Relaxed structures from a DFT study of an adlayer of MeCp on Rh(111)

They can include metastable forms and reference structures, such as a clean host or a free molecule. Learned potentials proposed many of the starting structures, and made any amorphous part.

A slab (C12H14Rh100), relaxed in rev-vdW-DF2 with the first 50 atoms held:
126
Lattice="13.4753 0 0 -6.7377 11.67 0 0 0 27.5" pbc="T T F"
Rh 0 1.556 6
Rh 2.695 1.556 6
Rh 5.39 1.556 6
Rh 8.085 1.556 6
Rh 10.78 1.556 6
Rh -1.347 3.89 6
Rh 1.348 3.89 6
Rh 4.043 3.89 6
Rh 6.738 3.89 6
Rh 9.433 3.89 6
Rh -2.695 6.224 6
Rh 0 6.224 6
Rh 2.695 6.224 6
Rh 5.39 6.224 6
Rh 8.085 6.224 6
Rh -4.043 8.558 6
Rh -1.347 8.558 6
Rh 1.348 8.558 6
Rh 4.043 8.558 6
Rh 6.738 8.558 6
Rh -5.39 10.892 6
Rh -2.695 10.892 6
Rh 0 10.892 6
Rh 2.695 10.892 6
Rh 5.39 10.892 6
Rh 1.348 0.778 8.2
Rh 4.043 0.778 8.2
Rh 6.738 0.778 8.2
Rh 9.433 0.778 8.2
Rh 12.128 0.778 8.2
Rh 0 3.112 8.2
Rh 2.695 3.112 8.2
Rh 5.39 3.112 8.2
Rh 8.085 3.112 8.2
Rh 10.78 3.112 8.2
Rh -1.347 5.446 8.2
Rh 1.348 5.446 8.2
Rh 4.043 5.446 8.2
Rh 6.738 5.446 8.2
Rh 9.433 5.446 8.2
Rh -2.695 7.78 8.2
Rh 0 7.78 8.2
Rh 2.695 7.78 8.2
Rh 5.39 7.78 8.2
Rh 8.085 7.78 8.2
Rh -4.043 10.114 8.2
Rh -1.347 10.114 8.2
Rh 1.348 10.114 8.2
Rh 4.043 10.114 8.2
Rh 6.738 10.114 8.2
Rh 0.004 0.006 10.356
Rh 2.698 0.012 10.369
Rh 5.389 0.015 10.376
Rh 8.084 0.007 10.353
Rh 10.781 0.012 10.359
Rh -1.346 2.346 10.371
Rh 1.357 2.335 10.367
Rh 4.044 2.334 10.38
Rh 6.726 2.333 10.372
Rh 9.428 2.351 10.382
Rh -0.003 4.662 10.37
Rh 2.712 4.655 10.38
Rh 5.382 4.658 10.378
Rh 8.09 4.654 10.38
Rh 10.778 4.668 10.374
Rh -4.025 6.989 10.376
Rh -1.361 6.994 10.377
Rh 1.34 6.991 10.36
Rh 4.042 6.997 10.351
Rh 6.744 6.992 10.361
Rh -5.384 9.335 10.358
Rh -2.695 9.343 10.357
Rh -0.003 9.335 10.355
Rh 2.693 9.337 10.354
Rh 5.391 9.337 10.353
Rh -0.001 1.539 12.522
Rh 8.088 1.531 12.518
Rh 10.777 1.516 12.517
Rh 1.33 3.901 12.507
Rh 6.746 3.901 12.51
Rh 2.702 6.248 12.522
Rh 8.055 6.244 12.508
Rh 0.026 6.253 12.515
Rh 5.382 6.251 12.525
Rh -4.044 8.572 12.519
Rh -1.341 8.572 12.526
Rh 1.354 8.564 12.528
Rh 4.044 8.564 12.524
Rh 6.734 8.561 12.525
Rh -5.402 10.883 12.529
Rh -2.697 10.86 12.515
Rh 0.017 10.878 12.524
Rh 2.697 10.881 12.524
Rh 5.39 10.885 12.525
Rh 2.676 1.55 12.615
Rh -1.338 3.877 12.589
Rh 5.399 1.535 12.682
Rh 4.033 3.908 12.73
Rh 9.422 3.884 12.704
Rh -2.689 6.242 12.721
C 3.205 1.851 14.646
C -1.806 4.112 14.628
C 4.548 1.236 14.684
C 5.54 2.276 14.718
C 4.832 3.572 14.742
C 10.291 3.576 14.691
C 9.368 4.676 14.74
C -1.941 5.58 14.703
C 3.413 3.319 14.757
C -3.333 5.943 14.786
H 4.716 0.218 15.043
H 1.397 4.071 15.027
H 6.55 2.153 15.111
H 10.075 2.572 15.062
H -1.136 6.221 15.071
H 2.382 1.386 15.204
H -1.002 3.605 15.173
H 5.284 4.478 15.151
H 8.36 4.616 15.157
H 8.614 7.426 15.202
H 2.677 5.258 15.389
H -3.189 8.012 15.398
C 2.41 4.194 15.454
C -3.849 7.143 15.533
H 2.353 3.907 16.522
H -3.899 6.91 16.613

A slab (C12H14Rh100), relaxed in rev-vdW-DF2 with the first 50 atoms held:
126
Lattice="13.4753 0 0 -6.7377 11.67 0 0 0 27.5" pbc="T T F"
Rh 0 1.556 6
Rh 2.695 1.556 6
Rh 5.39 1.556 6
Rh 8.085 1.556 6
Rh 10.78 1.556 6
Rh -1.347 3.89 6
Rh 1.348 3.89 6
Rh 4.043 3.89 6
Rh 6.738 3.89 6
Rh 9.433 3.89 6
Rh -2.695 6.224 6
Rh 0 6.224 6
Rh 2.695 6.224 6
Rh 5.39 6.224 6
Rh 8.085 6.224 6
Rh -4.043 8.558 6
Rh -1.347 8.558 6
Rh 1.348 8.558 6
Rh 4.043 8.558 6
Rh 6.738 8.558 6
Rh -5.39 10.892 6
Rh -2.695 10.892 6
Rh 0 10.892 6
Rh 2.695 10.892 6
Rh 5.39 10.892 6
Rh 1.348 0.778 8.2
Rh 4.043 0.778 8.2
Rh 6.738 0.778 8.2
Rh 9.433 0.778 8.2
Rh 12.128 0.778 8.2
Rh 0 3.112 8.2
Rh 2.695 3.112 8.2
Rh 5.39 3.112 8.2
Rh 8.085 3.112 8.2
Rh 10.78 3.112 8.2
Rh -1.347 5.446 8.2
Rh 1.348 5.446 8.2
Rh 4.043 5.446 8.2
Rh 6.738 5.446 8.2
Rh 9.433 5.446 8.2
Rh -2.695 7.78 8.2
Rh 0 7.78 8.2
Rh 2.695 7.78 8.2
Rh 5.39 7.78 8.2
Rh 8.085 7.78 8.2
Rh -4.043 10.114 8.2
Rh -1.347 10.114 8.2
Rh 1.348 10.114 8.2
Rh 4.043 10.114 8.2
Rh 6.738 10.114 8.2
Rh 0.003 0.013 10.369
Rh 2.703 0.01 10.384
Rh -1.334 2.33 10.367
Rh 1.35 2.334 10.374
Rh 4.027 2.324 10.38
Rh 6.733 2.327 10.355
Rh 9.435 2.33 10.357
Rh -2.682 4.668 10.362
Rh 0.015 4.673 10.379
Rh 2.678 4.662 10.38
Rh 5.379 4.66 10.36
Rh 8.087 4.667 10.354
Rh -4.037 7.005 10.353
Rh -1.343 7.018 10.38
Rh 1.343 7.014 10.375
Rh 4.035 6.999 10.354
Rh 6.737 7.003 10.353
Rh -5.386 9.348 10.361
Rh -2.681 9.332 10.375
Rh 0.001 9.335 10.374
Rh 2.681 9.329 10.378
Rh 5.389 9.339 10.356
Rh -1.342 11.662 10.367
Rh 1.338 11.66 10.371
Rh 4.036 11.666 10.358
Rh 5.41 1.561 12.517
Rh 8.09 1.571 12.527
Rh 10.773 1.554 12.523
Rh -1.38 3.904 12.516
Rh 4.077 3.91 12.514
Rh 6.745 3.894 12.524
Rh 9.43 3.89 12.528
Rh -2.721 6.215 12.525
Rh -0.003 6.208 12.509
Rh 2.718 6.235 12.519
Rh 5.4 6.226 12.525
Rh 8.081 6.219 12.524
Rh -4.058 8.537 12.524
Rh 4.064 8.549 12.525
Rh 6.737 8.552 12.528
Rh -5.396 10.853 12.518
Rh -2.71 10.894 12.513
Rh 2.727 10.909 12.515
Rh 5.388 10.883 12.526
Rh -0.016 1.544 12.607
Rh 0.007 10.912 12.609
Rh 2.705 1.542 12.695
Rh 1.344 3.903 12.693
Rh -1.365 8.553 12.696
Rh 1.37 8.56 12.693
C 1.811 1.237 14.686
C 0.435 1.799 14.663
C 2.771 2.306 14.726
C 0.623 3.272 14.682
C 2.026 3.583 14.724
C -0.739 8.116 14.726
C 0.739 8.11 14.725
C -1.171 9.486 14.682
C 1.185 9.475 14.685
C 0.011 10.386 14.662
H 2.002 0.231 15.068
H 3.777 2.224 15.139
H -0.16 3.934 15.061
H 2.448 4.5 15.138
H -1.329 7.296 15.139
H 1.321 7.283 15.137
H -2.137 9.828 15.064
H 2.153 9.809 15.066
H 12.759 0.1 15.366
H 5.872 0.57 15.367
H 7.649 0.556 15.38
H 11.865 1.639 15.369
C -0.625 1.182 15.548
C 0.017 11.609 15.553
H -0.363 1.331 16.613
H 0.005 11.305 16.617

A slab (C18H21Rh100), relaxed in rev-vdW-DF2 with the first 50 atoms held:
139
Lattice="13.4753 0 0 -6.7377 11.67 0 0 0 27.5" pbc="T T F"
Rh 0 1.556 6
Rh 2.695 1.556 6
Rh 5.39 1.556 6
Rh 8.085 1.556 6
Rh 10.78 1.556 6
Rh -1.347 3.89 6
Rh 1.348 3.89 6
Rh 4.043 3.89 6
Rh 6.738 3.89 6
Rh 9.433 3.89 6
Rh -2.695 6.224 6
Rh 0 6.224 6
Rh 2.695 6.224 6
Rh 5.39 6.224 6
Rh 8.085 6.224 6
Rh -4.043 8.558 6
Rh -1.347 8.558 6
Rh 1.348 8.558 6
Rh 4.043 8.558 6
Rh 6.738 8.558 6
Rh -5.39 10.892 6
Rh -2.695 10.892 6
Rh 0 10.892 6
Rh 2.695 10.892 6
Rh 5.39 10.892 6
Rh 1.348 0.778 8.2
Rh 4.043 0.778 8.2
Rh 6.738 0.778 8.2
Rh 9.433 0.778 8.2
Rh 12.128 0.778 8.2
Rh 0 3.112 8.2
Rh 2.695 3.112 8.2
Rh 5.39 3.112 8.2
Rh 8.085 3.112 8.2
Rh 10.78 3.112 8.2
Rh -1.347 5.446 8.2
Rh 1.348 5.446 8.2
Rh 4.043 5.446 8.2
Rh 6.738 5.446 8.2
Rh 9.433 5.446 8.2
Rh -2.695 7.78 8.2
Rh 0 7.78 8.2
Rh 2.695 7.78 8.2
Rh 5.39 7.78 8.2
Rh 8.085 7.78 8.2
Rh -4.043 10.114 8.2
Rh -1.347 10.114 8.2
Rh 1.348 10.114 8.2
Rh 4.043 10.114 8.2
Rh 6.738 10.114 8.2
Rh 5.384 9.338 10.349
Rh 2.699 -0.001 10.373
Rh 8.085 0.006 10.366
Rh 10.782 0.02 10.382
Rh 1.352 2.337 10.368
Rh 4.037 2.33 10.368
Rh 6.741 2.323 10.367
Rh 9.436 2.33 10.377
Rh 12.125 2.327 10.378
Rh -0.008 4.674 10.379
Rh 2.691 4.678 10.368
Rh 5.394 4.66 10.356
Rh 8.099 4.657 10.368
Rh 10.771 4.659 10.366
Rh -4.038 7.009 10.353
Rh -1.336 6.993 10.373
Rh 1.347 7 10.376
Rh 4.024 6.99 10.376
Rh 6.738 7.004 10.352
Rh -2.687 9.348 10.378
Rh 0.007 9.333 10.365
Rh 2.686 9.336 10.366
Rh -5.386 9.36 10.373
Rh -6.725 11.664 10.368
Rh -1.357 11.661 10.38
Rh -0.015 1.554 12.507
Rh 5.412 1.569 12.513
Rh -1.343 3.892 12.505
Rh 1.351 3.869 12.507
Rh 4.057 3.897 12.517
Rh 6.714 3.908 12.51
Rh -2.713 6.233 12.514
Rh 5.405 6.219 12.517
Rh 8.081 6.241 12.518
Rh -4.047 8.526 12.503
Rh 6.726 8.547 12.515
Rh -1.358 8.563 12.508
Rh 4.07 8.569 12.504
Rh 0.006 10.886 12.522
Rh 2.692 10.868 12.51
Rh 5.395 10.876 12.514
Rh 8.076 1.541 12.619
Rh 2.699 1.576 12.596
Rh 1.355 8.569 12.619
Rh 10.781 1.538 12.735
Rh 9.419 3.909 12.684
Rh -0.02 6.218 12.69
Rh 2.716 6.229 12.726
Rh -5.405 10.88 12.727
Rh -2.688 10.885 12.706
C 2.716 1.042 14.63
C 8.6 1.853 14.647
C 1.344 7.957 14.648
C 3.879 0.129 14.693
C 1.522 0.177 14.706
C 10.9 2.416 14.742
C 8.73 3.325 14.684
C 10.125 3.672 14.717
C 0.56 5.715 14.715
C 2.037 5.692 14.738
C 0.145 7.092 14.686
C -3.333 10.444 14.741
C 9.98 1.307 14.76
C 2.519 7.049 14.756
C -4.819 10.463 14.785
H 7.927 3.974 15.038
H 4.166 8.434 15.049
H 0.564 0.542 15.084
H 4.854 0.453 15.061
H 10.518 4.612 15.109
H 2.6 4.849 15.144
H -0.039 4.893 15.111
H -0.82 7.449 15.052
H 2.879 10.863 15.067
H 7.794 1.369 15.214
H 2.738 1.993 15.175
H 11.911 2.366 15.153
H 8.164 8.393 15.205
H 1.345 8.893 15.22
H -2.767 9.608 15.158
H 4.568 6.732 15.384
H 6.805 9.527 15.397
H 4.554 11.371 15.391
C 10.239 0.01 15.475
C 3.772 7.486 15.462
C 7.89 9.408 15.536
H 9.985 0.121 16.546
H 3.549 7.66 16.532
H -5.363 9.487 16.617

A slab (C18H21Rh100), relaxed in rev-vdW-DF2 with the first 50 atoms held:
139
Lattice="13.4753 0 0 -6.7377 11.67 0 0 0 27.5" pbc="T T F"
Rh 0 1.556 6
Rh 2.695 1.556 6
Rh 5.39 1.556 6
Rh 8.085 1.556 6
Rh 10.78 1.556 6
Rh -1.347 3.89 6
Rh 1.348 3.89 6
Rh 4.043 3.89 6
Rh 6.738 3.89 6
Rh 9.433 3.89 6
Rh -2.695 6.224 6
Rh 0 6.224 6
Rh 2.695 6.224 6
Rh 5.39 6.224 6
Rh 8.085 6.224 6
Rh -4.043 8.558 6
Rh -1.347 8.558 6
Rh 1.348 8.558 6
Rh 4.043 8.558 6
Rh 6.738 8.558 6
Rh -5.39 10.892 6
Rh -2.695 10.892 6
Rh 0 10.892 6
Rh 2.695 10.892 6
Rh 5.39 10.892 6
Rh 1.348 0.778 8.2
Rh 4.043 0.778 8.2
Rh 6.738 0.778 8.2
Rh 9.433 0.778 8.2
Rh 12.128 0.778 8.2
Rh 0 3.112 8.2
Rh 2.695 3.112 8.2
Rh 5.39 3.112 8.2
Rh 8.085 3.112 8.2
Rh 10.78 3.112 8.2
Rh -1.347 5.446 8.2
Rh 1.348 5.446 8.2
Rh 4.043 5.446 8.2
Rh 6.738 5.446 8.2
Rh 9.433 5.446 8.2
Rh -2.695 7.78 8.2
Rh 0 7.78 8.2
Rh 2.695 7.78 8.2
Rh 5.39 7.78 8.2
Rh 8.085 7.78 8.2
Rh -4.043 10.114 8.2
Rh -1.347 10.114 8.2
Rh 1.348 10.114 8.2
Rh 4.043 10.114 8.2
Rh 6.738 10.114 8.2
Rh 0.008 0.002 10.358
Rh 2.704 0.001 10.365
Rh 8.077 0.01 10.372
Rh 10.779 0.011 10.363
Rh 1.349 2.344 10.371
Rh 6.749 2.325 10.371
Rh 9.432 2.336 10.375
Rh 12.12 2.336 10.362
Rh 4.047 2.351 10.38
Rh 0.002 4.665 10.364
Rh 2.698 4.666 10.377
Rh 5.387 4.656 10.381
Rh 8.098 4.66 10.374
Rh 10.764 4.67 10.389
Rh -4.04 7.013 10.366
Rh -1.344 7.007 10.376
Rh 1.357 6.996 10.364
Rh 4.029 6.991 10.37
Rh 6.734 6.991 10.358
Rh -5.376 9.329 10.37
Rh -2.692 9.333 10.374
Rh -0.017 9.325 10.38
Rh 2.691 9.342 10.352
Rh 5.39 9.335 10.355
Rh -1.355 11.667 10.364
Rh -0.004 1.548 12.523
Rh 2.688 1.532 12.507
Rh 5.387 1.548 12.513
Rh -1.324 3.9 12.506
Rh 6.728 3.896 12.508
Rh -2.696 6.217 12.507
Rh -0.005 6.24 12.501
Rh 5.414 6.243 12.509
Rh 8.072 6.23 12.516
Rh 1.361 8.565 12.512
Rh 4.045 8.582 12.521
Rh 6.72 8.552 12.519
Rh -5.423 10.903 12.508
Rh 0.009 10.9 12.505
Rh 2.7 10.862 12.508
Rh 5.394 10.888 12.522
Rh 10.8 1.554 12.598
Rh 1.338 3.878 12.623
Rh -2.693 10.905 12.617
Rh 8.08 1.539 12.687
Rh 4.046 3.877 12.732
Rh 9.444 3.902 12.745
Rh 2.694 6.247 12.683
Rh -4.069 8.559 12.683
Rh -1.336 8.565 12.732
C 10.302 1.839 14.636
C 1.858 4.208 14.648
C -2.709 10.297 14.646
C 8.967 1.209 14.675
C 7.962 2.237 14.726
C 4.166 4.744 14.738
C 2.006 5.678 14.685
C 3.405 6.01 14.714
C -2.028 8.029 14.74
C -3.505 8.061 14.716
C -3.913 9.44 14.683
C 10.077 3.304 14.761
C 8.655 3.54 14.755
C 3.232 3.647 14.757
C -1.54 9.383 14.756
H 8.825 0.186 15.027
H -1.395 4.09 15.039
H 1.214 6.337 15.048
H -4.879 9.801 15.041
H 2.797 1.554 15.089
H 6.958 2.103 15.133
H 3.816 6.944 15.1
H -4.118 7.247 15.107
H 0.061 10.796 15.088
H 11.132 1.38 15.188
H 1.053 3.73 15.223
H 8.191 4.436 15.174
H 5.176 4.686 15.15
H -1.47 7.186 15.153
H -2.697 11.23 15.221
H 4.503 2.001 15.365
H 0.523 9.098 15.369
C 3.465 2.348 15.473
C -2.406 4.172 15.48
H -2.702 5.229 15.457
C -0.296 9.824 15.474
H 11.141 3.85 16.537
H 3.244 2.475 16.55
H -0.519 9.955 16.551

A slab (C18H21Rh100), relaxed in rev-vdW-DF2 with the first 50 atoms held:
139
Lattice="13.4753 0 0 -6.7377 11.67 0 0 0 27.5" pbc="T T F"
Rh 0 1.556 6
Rh 2.695 1.556 6
Rh 5.39 1.556 6
Rh 8.085 1.556 6
Rh 10.78 1.556 6
Rh -1.347 3.89 6
Rh 1.348 3.89 6
Rh 4.043 3.89 6
Rh 6.738 3.89 6
Rh 9.433 3.89 6
Rh -2.695 6.224 6
Rh 0 6.224 6
Rh 2.695 6.224 6
Rh 5.39 6.224 6
Rh 8.085 6.224 6
Rh -4.043 8.558 6
Rh -1.347 8.558 6
Rh 1.348 8.558 6
Rh 4.043 8.558 6
Rh 6.738 8.558 6
Rh -5.39 10.892 6
Rh -2.695 10.892 6
Rh 0 10.892 6
Rh 2.695 10.892 6
Rh 5.39 10.892 6
Rh 1.348 0.778 8.2
Rh 4.043 0.778 8.2
Rh 6.738 0.778 8.2
Rh 9.433 0.778 8.2
Rh 12.128 0.778 8.2
Rh 0 3.112 8.2
Rh 2.695 3.112 8.2
Rh 5.39 3.112 8.2
Rh 8.085 3.112 8.2
Rh 10.78 3.112 8.2
Rh -1.347 5.446 8.2
Rh 1.348 5.446 8.2
Rh 4.043 5.446 8.2
Rh 6.738 5.446 8.2
Rh 9.433 5.446 8.2
Rh -2.695 7.78 8.2
Rh 0 7.78 8.2
Rh 2.695 7.78 8.2
Rh 5.39 7.78 8.2
Rh 8.085 7.78 8.2
Rh -4.043 10.114 8.2
Rh -1.347 10.114 8.2
Rh 1.348 10.114 8.2
Rh 4.043 10.114 8.2
Rh 6.738 10.114 8.2
Rh 2.698 -0.001 10.373
Rh 8.083 0.012 10.375
Rh 10.78 0.014 10.379
Rh 1.353 2.337 10.368
Rh 4.037 2.33 10.367
Rh 6.744 2.317 10.376
Rh 9.435 2.329 10.372
Rh 12.125 2.325 10.381
Rh -0.007 4.675 10.378
Rh 2.691 4.677 10.369
Rh 5.394 4.66 10.356
Rh 8.095 4.657 10.361
Rh 10.775 4.66 10.361
Rh -4.038 7.009 10.354
Rh -1.335 6.994 10.373
Rh 1.347 7 10.376
Rh 4.023 6.991 10.377
Rh 6.737 7.003 10.352
Rh -2.687 9.347 10.379
Rh 0.007 9.334 10.364
Rh 2.686 9.339 10.369
Rh 5.384 9.338 10.35
Rh -5.386 9.358 10.374
Rh -6.725 11.665 10.37
Rh -1.358 11.66 10.379
Rh -0.013 1.557 12.509
Rh 5.402 1.564 12.51
Rh -1.341 3.894 12.509
Rh 1.354 3.87 12.508
Rh 4.055 3.896 12.517
Rh 6.713 3.907 12.511
Rh -2.711 6.22 12.518
Rh 5.406 6.215 12.518
Rh 8.082 6.229 12.518
Rh -4.048 8.522 12.503
Rh 6.726 8.545 12.515
Rh -1.359 8.561 12.508
Rh 4.069 8.572 12.506
Rh -0.003 10.878 12.519
Rh 2.694 10.868 12.512
Rh 5.395 10.873 12.514
Rh 2.698 1.574 12.598
Rh 9.429 3.908 12.607
Rh 1.356 8.57 12.617
Rh 8.069 1.555 12.7
Rh 10.792 1.552 12.699
Rh -0.02 6.218 12.693
Rh 2.716 6.229 12.727
Rh -5.407 10.878 12.726
Rh -2.691 10.881 12.709
C 2.712 1.035 14.632
C 1.349 7.962 14.646
C 3.874 0.12 14.696
C 1.517 0.171 14.707
C 8.687 1.113 14.727
C 10.166 1.105 14.727
C 8.255 2.484 14.684
C 10.612 2.472 14.685
C 9.438 3.385 14.661
C 0.562 5.722 14.72
C 2.038 5.696 14.74
C 0.148 7.099 14.688
C -3.34 10.435 14.742
C 2.522 7.053 14.755
C -4.826 10.458 14.786
H 8.101 0.29 15.14
H 10.744 0.275 15.137
H 4.849 0.441 15.068
H 0.558 0.539 15.08
H 7.29 2.833 15.061
H 11.579 2.806 15.069
H -0.039 4.902 15.118
H 2.601 4.853 15.147
H -0.816 7.457 15.054
H 4.156 8.449 15.056
H 2.735 1.985 15.178
H 8.153 8.388 15.203
H 1.357 8.902 15.214
H -2.777 9.597 15.159
H 8.551 5.226 15.384
H 10.328 5.234 15.362
H 4.578 6.747 15.373
H 6.796 9.524 15.395
C 3.774 7.492 15.46
C 7.88 9.403 15.535
C 9.444 4.606 15.555
H 3.553 7.651 16.534
H 9.458 4.301 16.619
H -5.373 9.48 16.616

A slab (C18H21Rh100), relaxed in rev-vdW-DF2 with the first 50 atoms held:
139
Lattice="13.4753 0 0 -6.7377 11.67 0 0 0 27.5" pbc="T T F"
Rh 0 1.556 6
Rh 2.695 1.556 6
Rh 5.39 1.556 6
Rh 8.085 1.556 6
Rh 10.78 1.556 6
Rh -1.347 3.89 6
Rh 1.348 3.89 6
Rh 4.043 3.89 6
Rh 6.738 3.89 6
Rh 9.433 3.89 6
Rh -2.695 6.224 6
Rh 0 6.224 6
Rh 2.695 6.224 6
Rh 5.39 6.224 6
Rh 8.085 6.224 6
Rh -4.043 8.558 6
Rh -1.347 8.558 6
Rh 1.348 8.558 6
Rh 4.043 8.558 6
Rh 6.738 8.558 6
Rh -5.39 10.892 6
Rh -2.695 10.892 6
Rh 0 10.892 6
Rh 2.695 10.892 6
Rh 5.39 10.892 6
Rh 1.348 0.778 8.2
Rh 4.043 0.778 8.2
Rh 6.738 0.778 8.2
Rh 9.433 0.778 8.2
Rh 12.128 0.778 8.2
Rh 0 3.112 8.2
Rh 2.695 3.112 8.2
Rh 5.39 3.112 8.2
Rh 8.085 3.112 8.2
Rh 10.78 3.112 8.2
Rh -1.347 5.446 8.2
Rh 1.348 5.446 8.2
Rh 4.043 5.446 8.2
Rh 6.738 5.446 8.2
Rh 9.433 5.446 8.2
Rh -2.695 7.78 8.2
Rh 0 7.78 8.2
Rh 2.695 7.78 8.2
Rh 5.39 7.78 8.2
Rh 8.085 7.78 8.2
Rh -4.043 10.114 8.2
Rh -1.347 10.114 8.2
Rh 1.348 10.114 8.2
Rh 4.043 10.114 8.2
Rh 6.738 10.114 8.2
Rh 5.386 9.341 10.349
Rh 0 0.023 10.375
Rh 2.704 0.002 10.354
Rh 5.4 0.001 10.364
Rh 10.776 0.008 10.367
Rh -1.347 2.336 10.375
Rh 1.336 2.332 10.367
Rh 6.738 2.341 10.368
Rh 9.438 2.33 10.365
Rh 4.039 2.352 10.383
Rh -2.681 4.664 10.373
Rh -0.007 4.671 10.38
Rh 2.698 4.657 10.377
Rh 5.388 4.667 10.376
Rh 8.083 4.659 10.371
Rh -1.345 7.014 10.366
Rh 1.353 7.006 10.38
Rh 4.051 6.992 10.363
Rh 6.724 6.992 10.371
Rh 9.429 6.995 10.353
Rh -5.39 9.337 10.352
Rh -2.68 9.328 10.368
Rh 0.004 9.333 10.376
Rh 2.68 9.324 10.382
Rh 1.342 11.666 10.367
Rh 2.687 1.534 12.515
Rh 5.39 1.529 12.507
Rh 8.087 1.559 12.522
Rh 1.362 3.888 12.506
Rh 9.414 3.902 12.511
Rh -2.714 6.234 12.514
Rh 0 6.217 12.504
Rh 2.688 6.232 12.504
Rh 8.107 6.247 12.511
Rh -4.059 8.556 12.52
Rh 4.059 8.564 12.509
Rh 6.742 8.575 12.52
Rh -5.38 10.883 12.519
Rh -2.723 10.899 12.505
Rh 2.712 10.907 12.508
Rh 5.393 10.862 12.504
Rh 10.77 1.545 12.616
Rh 6.748 3.879 12.608
Rh 0.007 10.907 12.619
Rh 0.001 1.535 12.731
Rh -1.354 3.911 12.687
Rh 4.039 3.869 12.736
Rh 5.402 6.243 12.687
Rh -1.37 8.558 12.685
Rh 1.366 8.564 12.731
C 11.287 1.863 14.645
C 6.237 4.188 14.64
C -0.002 10.295 14.646
C 0.119 2.398 14.741
C 11.434 3.334 14.683
C -0.641 3.664 14.715
C 3.929 4.721 14.745
C 6.088 5.658 14.682
C 4.688 5.987 14.721
C 0.677 8.025 14.739
C -0.799 8.058 14.717
C -1.206 9.438 14.686
C 12.661 1.3 14.757
C 4.864 3.624 14.754
C 1.168 9.38 14.754
H 5.267 1.514 15.049
H 10.64 3.99 15.045
H 6.881 6.316 15.042
H -2.171 9.8 15.046
H -0.233 4.595 15.113
H 4.284 6.918 15.12
H -1.41 7.244 15.108
H 2.789 10.782 15.071
H 5.55 10.851 15.054
H 10.476 1.393 15.216
H 1.127 2.333 15.156
H 7.051 3.712 15.202
H 2.921 4.656 15.163
H 1.233 7.179 15.152
H 0.014 11.231 15.219
H 3.584 1.986 15.376
H 3.228 9.085 15.371
H -6.253 11.356 15.392
C 4.629 2.318 15.46
C 2.416 9.82 15.468
C 6.171 11.668 15.466
H 12.645 0.107 16.536
H 4.881 2.428 16.532
H 2.196 9.965 16.543
